Relaxed structures from a DFT study of these cases:
- a regular Si-Si bond with added F near the interface of SiO2 on Si(001) (model 3)
- a regular Si-Si bond near the interface of SiO2 on Si(001) (model 3)

They can include metastable forms and reference structures, such as a clean host or a free molecule. Learned potentials proposed many of the starting structures, and made any amorphous part.

A periodic cell (FH6O69Si133, net moment 1 μB), relaxed in r2SCAN:
209
Lattice="10.8886 0 0 0 10.8886 0 0.5359 0.1607 30.0152" pbc="T T T"
O 2.794 8.166 0.148
O 8.316 2.674 0.241
Si 1.641 7.077 0.609
Si 3.911 9.292 0.621
Si 1.263 1.268 0.739
Si 4.373 4.079 0.663
Si 7.428 7.347 0.743
Si 9.113 9.067 0.719
Si 7.236 1.548 0.785
Si 9.431 3.747 0.821
Si 2.789 5.383 1.851
Si 8.303 5.486 1.938
Si 5.555 8.176 1.921
Si 0.059 8.175 1.953
Si 2.808 10.888 1.966
Si 5.655 2.736 2.064
Si 8.278 10.805 2.081
Si 10.92 2.607 2.185
Si 4.2 6.729 3.242
Si 4.207 1.341 3.323
Si 1.469 4.061 3.328
Si 1.429 9.526 3.329
Si 6.971 4.13 3.381
Si 9.687 6.747 3.356
Si 6.816 9.523 3.391
Si 9.613 1.224 3.495
Si 2.821 8.105 4.611
Si 2.83 2.69 4.677
Si 8.266 2.686 4.732
Si 0.126 5.391 4.727
Si 5.53 5.423 4.688
Si 8.241 8.109 4.665
Si 0.115 10.796 4.792
Si 5.503 10.876 4.75
Si 4.188 4.047 6.042
Si 1.489 6.768 6.043
Si 4.14 9.458 6.038
Si 1.473 1.32 6.061
Si 6.89 1.338 6.084
Si 9.648 4.015 6.075
Si 6.888 6.76 6.055
Si 9.596 9.435 6.069
Si 10.99 2.645 7.428
Si 5.529 2.694 7.415
Si 2.832 5.397 7.405
Si 8.247 5.366 7.391
Si 5.51 8.11 7.402
Si 10.972 8.086 7.396
Si 2.796 10.818 7.403
Si 8.25 10.822 7.407
Si 4.162 1.311 8.722
Si 1.475 4.013 8.746
Si 9.612 6.714 8.733
Si 9.62 1.269 8.782
Si 6.906 4.015 8.79
Si 4.169 6.751 8.798
Si 1.417 9.462 8.757
Si 6.874 9.463 8.752
Si 8.245 2.604 10.133
Si 2.827 2.65 10.097
Si 10.966 5.343 10.056
Si 5.552 5.385 10.132
Si 2.751 8.107 10.122
Si 8.239 8.068 10.068
Si 5.499 10.841 10.055
Si 10.972 10.797 10.151
Si 9.655 3.972 11.428
Si 1.373 6.696 11.444
Si 4.119 9.532 11.41
Si 6.841 1.233 11.472
Si 1.485 1.288 11.468
Si 4.194 3.996 11.458
Si 6.92 6.74 11.492
Si 9.577 9.395 11.453
Si 2.793 5.361 12.735
Si 5.491 8.186 12.686
Si 5.519 2.62 12.832
Si 11.032 2.649 12.79
Si 8.305 5.302 12.772
Si 10.844 7.972 12.819
Si 8.146 10.677 12.783
Si 2.832 10.863 12.869
Si 9.514 1.264 13.955
Si 4.148 6.808 13.971
Si 1.431 9.328 14.017
Si 6.928 3.974 14.127
Si 1.528 4.015 14.171
Si 4.208 1.339 14.314
Si 9.534 6.597 14.304
Si 6.775 9.371 14.254
Si 10.86 10.701 15.108
Si 5.784 5.708 15.198
Si 8.352 2.615 15.441
Si 7.505 7.357 15.374
Si 2.822 8.102 15.412
Si 3.078 2.957 15.637
Si 11.081 5.335 15.585
Si 5.593 10.872 15.678
F 9.7 9.55 16.021
O 0.659 0.481 16.388
Si 10.08 3.558 16.721
Si 4.317 4.702 16.724
Si 1.804 6.561 16.837
Si 3.994 9.555 16.802
Si 7.267 1.21 16.957
O 2.287 2.376 16.994
Si 0.756 1.88 17.227
O 3.068 5.615 17.298
H 3.031 10.437 17.52
O 8.38 0.141 17.617
Si 8.897 9.505 17.596
Si 7.389 7.774 17.682
O 5.113 4.177 18.041
H 9.606 3.918 18.075
O 6.84 2.197 18.194
O 1.211 7.259 18.201
Si 5.378 8.69 18.435
O 10.19 9.096 18.469
O 0.462 1.362 18.716
Si 6.375 3.605 18.855
O 7.573 4.721 18.919
O 9.791 6.467 19.12
Si 10.845 7.712 19.097
O 5.774 10.079 19.234
Si 8.176 6.202 19.294
O 4.828 7.63 19.569
Si 10.997 1.327 20.272
O 5.864 3.286 20.344
O 9.393 1.21 20.553
O 0.424 8.179 20.572
Si 5.631 10.534 20.78
O 4.7 0.945 20.898
O 0.662 2.705 20.868
O 7.93 6.417 20.889
O 0.788 10.868 20.892
O 3.289 3.116 20.995
Si 4.759 2.523 21.244
Si 4.636 7.755 21.18
O 7.102 10.897 21.315
O 1.622 5.064 21.52
O 3.125 7.33 21.547
Si 11.044 9.498 21.489
Si 8.65 0.244 21.634
O 4.963 9.295 21.593
O 9.431 9.706 21.604
Si 1.844 3.447 21.664
O 5.62 6.76 21.975
Si 7.106 6.209 22.27
Si 2.417 6.158 22.408
O 7.091 4.65 22.722
O 5.253 2.709 22.771
O 0.797 9.255 22.94
O 8.773 0.911 23.089
O 1.707 2.875 23.161
O 3.57 5.315 23.173
O 1.466 6.792 23.535
O 7.725 7.085 23.477
Si 6.282 3.59 23.653
H 2.173 3.287 23.897
Si 0.719 8.112 24.078
O 7.254 2.575 24.445
O 10.09 7.705 24.355
Si 8.108 1.2 24.526
O 5.428 4.434 24.741
Si 3.982 5.148 24.72
Si 8.628 7.256 24.806
O 7.18 10.815 24.947
O 2.814 4.197 25.336
O 4.043 6.59 25.422
O 1.384 8.658 25.422
O 9.335 1.414 25.552
O 8.693 5.825 25.575
O 5.5 8.798 25.745
O 8.048 8.426 25.769
H 2.881 10.638 25.935
Si 6.917 9.57 25.965
O 0.765 2.691 26.143
Si 4.587 7.674 26.494
Si 2.208 9.483 26.539
Si 2.039 3.564 26.614
Si 10.176 2.227 26.659
O 9.367 3.597 26.993
Si 8.957 5.167 27.034
O 3.324 8.45 27.141
O 3.094 2.6 27.358
O 5.249 4.154 27.454
O 6.929 10.198 27.457
O 1.615 4.791 27.561
O 5.441 6.833 27.593
O 5.353 1.442 27.744
O 10.161 6.019 27.731
O 1.178 10.005 27.67
O 10.38 1.194 27.895
O 7.593 5.291 27.88
Si 4.542 2.806 28.039
Si 6.014 5.419 28.15
Si 6.123 0.23 28.511
Si 0.571 5.506 28.563
Si 11.012 10.77 28.626
O 9.892 9.715 29.155
O 1.37 6.704 29.287
H 7.673 7.278 29.325
O 5.064 10.179 29.297
O 7.18 0.925 29.5
O 4.383 3.082 29.625
O 10.922 4.4 29.603
H 2.31 2.308 29.7
O 5.749 5.322 29.749
O 0.844 0.329 29.995

A periodic cell (FH6O69Si133, net moment 1 μB), relaxed in r2SCAN:
209
Lattice="10.8886 0 0 0 10.8886 0 0.5359 0.1607 30.0152" pbc="T T T"
O 2.793 8.214 0.14
O 8.287 2.729 0.241
Si 4.36 4.09 0.622
Si 1.648 7.119 0.602
Si 3.913 9.335 0.614
Si 1.254 1.281 0.679
Si 9.119 9.086 0.734
Si 7.228 1.575 0.767
Si 7.418 7.388 0.76
Si 9.394 3.79 0.858
Si 2.796 5.42 1.83
Si 2.805 0.055 1.948
Si 5.55 8.229 1.93
Si 5.635 2.763 2.043
Si 8.278 5.535 1.968
Si 0.067 8.211 1.96
Si 8.284 10.852 2.069
Si 10.911 2.619 2.156
Si 4.187 6.782 3.238
Si 4.19 1.398 3.319
Si 1.455 4.105 3.297
Si 1.423 9.591 3.322
Si 6.931 4.179 3.378
Si 9.679 6.807 3.364
Si 6.814 9.592 3.385
Si 9.601 1.278 3.497
Si 2.818 8.177 4.606
Si 5.502 0.061 4.745
Si 2.822 2.765 4.669
Si 8.256 2.759 4.724
Si 0.129 5.452 4.714
Si 5.517 5.493 4.698
Si 8.248 8.196 4.665
Si 0.113 10.867 4.794
Si 1.482 6.845 6.036
Si 6.888 6.856 6.042
Si 4.136 9.542 6.031
Si 1.463 1.407 6.059
Si 6.879 1.425 6.082
Si 4.168 4.127 6.051
Si 9.638 4.101 6.065
Si 9.592 9.525 6.086
Si 8.249 0.046 7.421
Si 10.987 2.748 7.429
Si 5.526 2.786 7.423
Si 2.823 5.494 7.417
Si 8.252 5.479 7.38
Si 5.521 8.216 7.399
Si 10.982 8.177 7.405
Si 2.799 10.917 7.399
Si 4.154 1.41 8.737
Si 9.614 6.82 8.745
Si 9.611 1.403 8.796
Si 1.459 4.12 8.765
Si 6.9 4.148 8.771
Si 4.179 6.862 8.786
Si 1.43 9.568 8.761
Si 6.865 9.586 8.764
Si 5.496 0.081 10.102
Si 2.825 2.764 10.118
Si 8.248 2.791 10.14
Si 5.551 5.505 10.14
Si 10.967 5.463 10.1
Si 2.801 8.234 10.129
Si 8.243 8.196 10.07
Si 10.979 10.924 10.141
Si 1.433 6.826 11.437
Si 9.573 9.546 11.438
Si 1.478 1.405 11.484
Si 6.819 1.461 11.462
Si 4.185 4.132 11.482
Si 9.638 4.133 11.508
Si 6.916 6.876 11.492
Si 4.14 9.643 11.485
Si 8.161 10.926 12.715
Si 11.022 2.756 12.834
Si 2.809 5.491 12.8
Si 10.923 8.149 12.768
Si 5.534 8.29 12.778
Si 2.808 0.094 12.924
Si 5.503 2.807 12.915
Si 8.284 5.513 12.864
Si 9.553 1.345 14.011
Si 4.168 6.93 14.077
Si 1.375 9.494 14.093
Si 1.514 4.115 14.208
Si 6.923 4.181 14.237
Si 6.838 9.656 14.18
Si 9.639 6.856 14.263
Si 4.159 1.477 14.362
Si 8.348 2.733 15.45
Si 10.827 10.802 15.371
Si 5.644 5.756 15.451
Si 2.773 8.224 15.453
Si 8.259 8.336 15.49
Si 11.05 5.457 15.571
Si 5.557 0.115 15.677
Si 3.006 3.042 15.755
O 0.984 0.987 16.043
Si 10.031 3.716 16.757
Si 6.749 7.249 16.809
Si 3.966 9.677 16.821
Si 7.262 1.286 16.927
Si 4.192 4.702 16.851
Si 1.756 6.634 16.85
Si 9.344 9.825 16.911
Si 0.758 2.071 17.227
O 2.272 2.672 17.234
O 8.32 0.123 17.441
O 2.983 5.687 17.391
H 3.033 10.582 17.555
H 9.509 4.102 18.083
O 6.872 2.264 18.193
O 5.017 4.156 18.151
O 1.042 7.298 18.157
O 9.89 8.999 18.228
Si 5.36 8.527 18.257
O 11.188 1.223 18.532
Si 6.317 3.605 18.926
Si 10.621 7.749 18.971
O 7.436 4.806 19.061
O 9.639 6.445 19.125
O 6.005 9.811 19.084
O 4.733 7.521 19.397
F 7.403 7.414 19.646
Si 8.213 6.043 19.769
Si 10.97 1.296 20.131
O 5.86 3.17 20.404
O 11.11 8.244 20.432
O 9.393 1.265 20.53
O 4.732 0.746 20.638
O 0.741 2.682 20.594
Si 5.741 10.368 20.587
O 0.762 10.862 20.799
O 3.311 2.894 21.046
Si 4.739 7.604 21.02
Si 4.777 2.269 21.204
O 7.116 10.917 21.196
O 1.74 4.993 21.36
O 8.288 5.806 21.36
O 5.134 9.125 21.445
Si 10.988 9.516 21.424
Si 1.846 3.371 21.541
O 3.233 7.256 21.501
Si 8.626 0.316 21.606
O 5.768 6.549 21.7
O 9.411 9.792 21.676
Si 2.462 6.091 22.302
Si 7.075 5.945 22.439
O 5.27 2.301 22.749
O 0.796 9.18 22.836
O 8.652 1.033 23.047
O 1.496 2.871 23.034
O 6.818 4.462 23.003
O 3.58 5.257 23.133
O 1.427 6.711 23.371
O 7.508 6.942 23.637
Si 6.058 3.271 23.778
H 1.798 3.352 23.812
Si 0.65 8.007 23.94
O 9.994 7.617 24.157
Si 8.08 1.121 24.547
O 7.076 2.382 24.654
Si 3.844 5.032 24.7
O 5.03 3.957 24.816
Si 8.603 7.155 24.811
O 7.295 10.632 24.912
O 2.495 4.345 25.29
O 1.265 8.498 25.339
O 4.175 6.45 25.382
O 9.336 1.387 25.529
O 8.779 5.722 25.558
O 5.533 8.725 25.75
H 2.779 10.488 25.763
O 8.091 8.296 25.853
Si 6.966 9.462 25.987
O 0.737 2.652 26.206
Si 2.127 9.349 26.415
Si 4.599 7.592 26.451
Si 1.996 3.568 26.62
Si 10.142 2.176 26.679
Si 9.001 5.129 27.044
O 3.27 8.334 27.006
O 9.338 3.539 27.058
O 3.192 2.652 27.19
O 5.383 4.15 27.447
O 6.944 10.173 27.446
O 5.43 6.824 27.619
O 1.137 9.914 27.571
O 5.378 1.44 27.724
O 1.664 4.702 27.709
O 10.232 5.984 27.685
O 10.345 1.117 27.891
O 7.657 5.372 27.898
Si 4.593 2.83 27.971
Si 6.073 5.437 28.162
Si 6.144 0.229 28.488
Si 0.597 5.515 28.598
Si 11.031 10.7 28.578
O 9.917 9.672 29.161
O 1.379 6.748 29.28
H 7.669 7.331 29.339
O 5.075 10.196 29.283
O 7.198 0.93 29.481
H 2.279 2.348 29.648
O 4.354 3.128 29.552
O 10.889 4.485 29.674
O 5.791 5.327 29.758
O 0.932 0.281 29.906

A periodic cell (FH6O69Si133, charge +1), relaxed in r2SCAN:
209
Lattice="10.8886 0 0 0 10.8886 0 0.5359 0.1607 30.0152" pbc="T T T"
O 2.793 8.207 0.144
O 8.291 2.722 0.245
Si 4.357 4.094 0.626
Si 1.644 7.115 0.602
Si 3.912 9.329 0.614
Si 1.253 1.279 0.683
Si 9.115 9.086 0.734
Si 7.227 1.573 0.768
Si 9.402 3.785 0.849
Si 7.419 7.383 0.759
Si 2.793 5.418 1.836
Si 2.805 0.049 1.948
Si 5.55 8.222 1.93
Si 5.637 2.764 2.044
Si 8.284 5.529 1.963
Si 0.065 8.21 1.96
Si 8.282 10.848 2.075
Si 10.915 2.619 2.16
Si 4.19 6.776 3.242
Si 4.194 1.392 3.317
Si 1.458 4.099 3.303
Si 1.425 9.584 3.322
Si 6.939 4.174 3.377
Si 9.683 6.8 3.363
Si 6.815 9.582 3.389
Si 9.605 1.273 3.498
Si 2.82 8.17 4.607
Si 5.503 0.054 4.746
Si 2.827 2.755 4.672
Si 8.26 2.751 4.726
Si 0.131 5.445 4.717
Si 5.523 5.485 4.699
Si 8.251 8.184 4.667
Si 0.117 10.859 4.796
Si 1.487 6.836 6.037
Si 6.896 6.841 6.049
Si 4.139 9.533 6.033
Si 1.47 1.395 6.063
Si 6.884 1.414 6.082
Si 4.177 4.115 6.051
Si 9.643 4.091 6.068
Si 9.598 9.513 6.085
Si 10.993 2.736 7.431
Si 5.533 2.773 7.426
Si 2.83 5.481 7.415
Si 8.26 5.462 7.391
Si 5.526 8.205 7.398
Si 10.987 8.166 7.407
Si 2.804 10.905 7.407
Si 8.255 10.922 7.42
Si 4.161 1.399 8.743
Si 9.618 1.386 8.795
Si 1.469 4.106 8.763
Si 6.907 4.125 8.783
Si 4.186 6.849 8.783
Si 9.625 6.807 8.751
Si 1.433 9.554 8.767
Si 6.871 9.574 8.762
Si 5.505 0.064 10.106
Si 2.831 2.753 10.123
Si 10.983 5.447 10.104
Si 5.555 5.491 10.14
Si 2.809 8.217 10.13
Si 8.249 8.184 10.068
Si 10.982 10.911 10.148
Si 8.259 2.76 10.154
Si 1.453 6.809 11.446
Si 9.578 9.524 11.444
Si 1.484 1.39 11.486
Si 6.827 1.423 11.485
Si 4.196 4.12 11.486
Si 9.655 4.109 11.505
Si 6.927 6.857 11.486
Si 4.145 9.628 11.484
Si 11.032 2.74 12.841
Si 2.821 5.466 12.821
Si 8.297 5.492 12.849
Si 10.935 8.131 12.766
Si 5.545 8.266 12.774
Si 8.179 10.89 12.754
Si 2.815 0.08 12.924
Si 5.513 2.793 12.916
Si 9.562 1.338 14.031
Si 4.161 6.947 14.089
Si 1.371 9.488 14.089
Si 1.518 4.097 14.222
Si 6.952 4.159 14.225
Si 9.661 6.813 14.245
Si 6.804 9.622 14.216
Si 4.16 1.475 14.355
Si 5.656 5.721 15.448
Si 10.844 10.802 15.381
Si 8.357 2.723 15.473
Si 2.758 8.227 15.462
Si 8.331 8.308 15.507
Si 11.063 5.442 15.588
Si 5.545 0.123 15.685
Si 3.014 3.03 15.759
O 1.01 0.976 16.053
Si 6.584 7.436 16.643
Si 10.05 3.7 16.775
Si 3.898 9.741 16.809
Si 7.26 1.269 16.935
Si 4.19 4.691 16.869
Si 1.761 6.631 16.865
Si 9.374 9.834 16.938
Si 0.78 2.058 17.241
O 2.294 2.663 17.244
O 8.312 0.099 17.443
O 2.995 5.689 17.398
H 2.966 10.649 17.533
H 9.551 4.074 18.111
O 6.85 2.223 18.203
O 5.034 4.151 18.151
O 1.067 7.31 18.17
O 9.909 8.999 18.243
Si 5.267 8.618 18.274
O 11.193 1.21 18.536
Si 6.329 3.581 18.926
O 7.479 4.756 19.001
Si 10.642 7.748 18.988
O 9.657 6.44 19.091
O 5.972 9.86 19.087
F 7.349 7.318 19.356
O 4.694 7.567 19.383
Si 8.22 6.021 19.698
Si 10.976 1.294 20.141
O 5.876 3.186 20.409
O 11.113 8.235 20.45
O 9.396 1.267 20.53
O 0.751 2.684 20.582
Si 5.725 10.406 20.608
O 4.723 0.784 20.656
O 0.764 10.857 20.801
O 3.317 2.944 21.025
Si 4.705 7.634 21.018
Si 4.773 2.309 21.218
O 7.116 10.926 21.194
O 8.258 5.898 21.293
O 1.718 5.009 21.366
O 5.104 9.154 21.438
Si 10.987 9.516 21.438
Si 1.846 3.387 21.537
O 3.208 7.27 21.491
Si 8.629 0.32 21.611
O 5.761 6.589 21.659
O 9.405 9.789 21.662
Si 2.446 6.104 22.311
Si 7.067 5.986 22.407
O 5.258 2.35 22.76
O 6.838 4.487 22.935
O 0.79 9.191 22.85
O 8.66 1.029 23.05
O 1.508 2.865 23.022
O 3.579 5.278 23.127
O 1.421 6.724 23.383
O 7.503 6.963 23.613
H 1.826 3.324 23.807
Si 6.082 3.322 23.762
Si 0.64 8.017 23.957
O 9.982 7.624 24.15
Si 8.077 1.139 24.548
O 7.102 2.426 24.625
Si 3.849 5.058 24.698
O 5.086 4.04 24.805
Si 8.588 7.173 24.804
O 7.263 10.666 24.91
O 2.524 4.317 25.275
O 4.133 6.484 25.381
O 1.246 8.505 25.357
O 9.329 1.389 25.535
O 8.755 5.744 25.557
O 5.516 8.742 25.747
O 8.075 8.324 25.83
H 2.757 10.504 25.757
Si 6.946 9.485 25.98
O 0.729 2.66 26.196
Si 2.113 9.368 26.424
Si 4.58 7.613 26.455
Si 1.992 3.57 26.612
Si 10.136 2.188 26.679
O 9.328 3.552 27.046
Si 8.983 5.14 27.042
O 3.26 8.363 27.02
O 3.171 2.649 27.211
O 6.936 10.184 27.443
O 5.351 4.156 27.451
O 5.413 6.832 27.613
O 1.126 9.935 27.58
O 5.368 1.447 27.735
O 1.65 4.726 27.674
O 10.21 5.993 27.695
O 10.338 1.138 27.899
O 7.635 5.371 27.893
Si 4.576 2.832 27.983
Si 6.051 5.443 28.158
Si 6.137 0.233 28.491
Si 0.586 5.517 28.588
Si 11.017 10.716 28.585
O 9.903 9.684 29.165
O 1.372 6.742 29.284
H 7.668 7.323 29.34
O 5.073 10.193 29.287
O 7.193 0.928 29.488
O 4.347 3.128 29.567
H 2.279 2.342 29.651
O 10.896 4.47 29.66
O 5.776 5.336 29.758
O 0.913 0.288 29.921

A periodic cell (FH6O69Si133, charge -1), relaxed in r2SCAN:
209
Lattice="10.8886 0 0 0 10.8886 0 0.5359 0.1607 30.0152" pbc="T T T"
O 2.825 8.201 0.13
O 8.332 2.721 0.237
Si 4.412 4.12 0.65
Si 1.667 7.115 0.593
Si 3.941 9.325 0.617
Si 1.292 1.299 0.711
Si 9.158 9.103 0.75
Si 7.262 1.579 0.767
Si 9.442 3.785 0.844
Si 7.47 7.386 0.766
Si 2.831 5.428 1.843
Si 5.595 8.226 1.931
Si 2.848 0.05 1.955
Si 8.345 5.534 1.972
Si 0.118 8.222 1.965
Si 5.703 2.79 2.059
Si 8.322 10.863 2.084
Si 0.062 2.631 2.177
Si 4.253 1.399 3.317
Si 1.512 4.102 3.316
Si 4.246 6.778 3.253
Si 1.487 9.582 3.338
Si 7.013 4.178 3.403
Si 9.748 6.804 3.37
Si 6.867 9.584 3.395
Si 9.653 1.277 3.515
Si 2.889 8.174 4.629
Si 2.893 2.76 4.679
Si 0.199 5.453 4.732
Si 5.592 5.493 4.715
Si 8.322 8.195 4.671
Si 5.566 0.062 4.753
Si 8.328 2.755 4.759
Si 0.182 10.865 4.804
Si 1.545 1.394 6.071
Si 6.951 1.409 6.104
Si 4.249 4.114 6.065
Si 9.723 4.095 6.092
Si 1.561 6.834 6.058
Si 6.981 6.853 6.056
Si 4.218 9.538 6.053
Si 9.677 9.514 6.1
Si 0.192 2.736 7.446
Si 5.605 2.774 7.447
Si 2.911 5.482 7.436
Si 8.348 5.482 7.407
Si 0.18 8.169 7.43
Si 5.624 8.215 7.414
Si 2.885 10.913 7.423
Si 8.339 10.922 7.437
Si 4.243 1.396 8.774
Si 9.704 1.389 8.81
Si 1.558 4.097 8.789
Si 6.995 4.139 8.78
Si 4.295 6.844 8.79
Si 9.723 6.806 8.789
Si 1.53 9.551 8.785
Si 6.976 9.571 8.795
Si 5.624 0.085 10.126
Si 8.359 2.804 10.146
Si 0.204 5.441 10.14
Si 2.943 8.223 10.129
Si 8.342 8.169 10.119
Si 2.919 2.753 10.165
Si 5.648 5.478 10.164
Si 11.064 10.899 10.156
Si 1.627 6.785 11.439
Si 1.551 1.382 11.5
Si 6.938 1.497 11.482
Si 4.302 4.113 11.538
Si 9.739 4.12 11.547
Si 7.017 6.817 11.537
Si 9.681 9.519 11.478
Si 4.298 9.614 11.493
Si 11.095 8.083 12.723
Si 8.258 10.948 12.712
Si 5.66 8.238 12.826
Si 2.943 0.07 12.873
Si 11.081 2.714 12.87
Si 2.986 5.485 12.895
Si 8.378 5.468 12.945
Si 5.637 2.826 12.994
Si 1.553 9.457 14
Si 9.651 1.287 14.082
Si 1.605 4.08 14.199
Si 9.793 6.838 14.239
Si 7.003 9.611 14.161
Si 4.245 1.441 14.344
Si 4.361 6.919 14.252
Si 7.043 4.17 14.428
Si 9.022 8.867 15.111
Si 10.894 10.529 15.321
Si 2.804 8.176 15.495
Si 8.402 2.57 15.584
Si 11.109 5.378 15.56
Si 5.579 10.869 15.607
Si 3.079 3.005 15.734
Si 5.883 5.859 15.754
O 0.881 0.945 15.944
Si 10.105 3.644 16.78
F 11.112 9.703 16.755
Si 4.232 4.697 16.896
Si 1.731 6.585 16.888
Si 3.991 9.629 16.854
Si 7.19 1.024 16.963
Si 0.794 1.975 17.169
O 2.334 2.542 17.169
Si 8.428 9.012 17.311
O 2.992 5.659 17.43
H 3.099 10.628 17.508
Si 6.856 7.218 17.581
O 8.017 10.608 17.559
H 9.665 4.049 18.123
O 6.657 1.944 18.215
O 4.949 4.008 18.196
O 0.908 7.178 18.176
O 0.334 1.216 18.536
Si 5.162 8.493 18.513
O 9.517 8.683 18.499
Si 6.217 3.329 18.924
O 7.467 4.362 19.039
Si 10.472 7.493 19.045
O 9.54 6.156 19.129
Si 7.923 5.915 19.28
O 5.793 9.76 19.378
O 4.379 7.585 19.642
Si 10.875 1.143 20.1
O 5.731 2.98 20.416
O 9.273 1.06 20.45
O 10.997 7.995 20.502
O 0.64 10.663 20.709
O 0.57 2.491 20.764
O 7.689 6.274 20.863
Si 5.554 10.318 20.873
O 4.542 0.683 20.955
O 3.157 2.888 21.079
Si 4.612 2.258 21.312
Si 4.395 7.628 21.256
Si 10.884 9.338 21.394
O 6.98 10.822 21.427
O 1.489 4.886 21.477
Si 8.553 0.179 21.617
Si 1.679 3.26 21.631
O 2.888 7.25 21.694
O 4.885 9.107 21.736
O 9.31 9.638 21.68
O 5.379 6.549 21.949
Si 6.884 6.048 22.24
Si 2.2 5.989 22.424
O 6.911 4.482 22.673
O 5.114 2.48 22.841
O 0.747 9.08 22.805
O 8.729 0.942 23.034
O 1.44 2.763 23.151
O 3.379 5.168 23.174
O 1.191 6.571 23.543
O 7.483 6.916 23.477
Si 6.142 3.436 23.644
H 1.927 3.18 23.869
Si 0.539 7.988 23.974
O 9.861 7.731 24.168
Si 8.083 1.164 24.489
O 7.161 2.496 24.471
O 5.305 4.324 24.713
Si 3.885 5.078 24.691
Si 8.475 7.175 24.725
O 7.204 10.738 24.907
O 4.025 6.553 25.328
O 2.731 4.166 25.373
O 1.173 8.521 25.351
O 9.307 1.419 25.519
O 8.71 5.773 25.52
O 7.904 8.304 25.749
O 5.399 8.833 25.743
H 2.719 10.498 25.701
Si 6.861 9.53 25.94
O 0.73 2.672 26.209
Si 4.501 7.653 26.42
Si 2.056 9.388 26.393
Si 10.119 2.216 26.658
Si 2.01 3.541 26.668
O 9.315 3.587 27.005
Si 8.944 5.169 27.002
O 3.183 8.38 27.022
O 3.09 2.59 27.399
O 5.245 4.161 27.437
O 6.925 10.192 27.423
O 5.355 6.838 27.544
O 1.092 9.996 27.544
O 1.622 4.782 27.614
O 5.377 1.457 27.736
O 10.16 6.01 27.701
O 7.569 5.365 27.823
O 10.297 1.175 27.893
Si 4.555 2.814 28.041
Si 5.988 5.452 28.106
Si 6.153 0.241 28.491
Si 0.565 5.537 28.568
Si 11.012 10.771 28.578
O 9.928 9.724 29.181
O 1.361 6.748 29.284
H 7.731 7.305 29.345
O 5.095 10.198 29.288
O 7.214 0.937 29.482
O 4.435 3.099 29.63
O 10.917 4.456 29.628
H 2.346 2.402 29.734
O 5.755 5.368 29.713
O 0.951 0.357 29.879
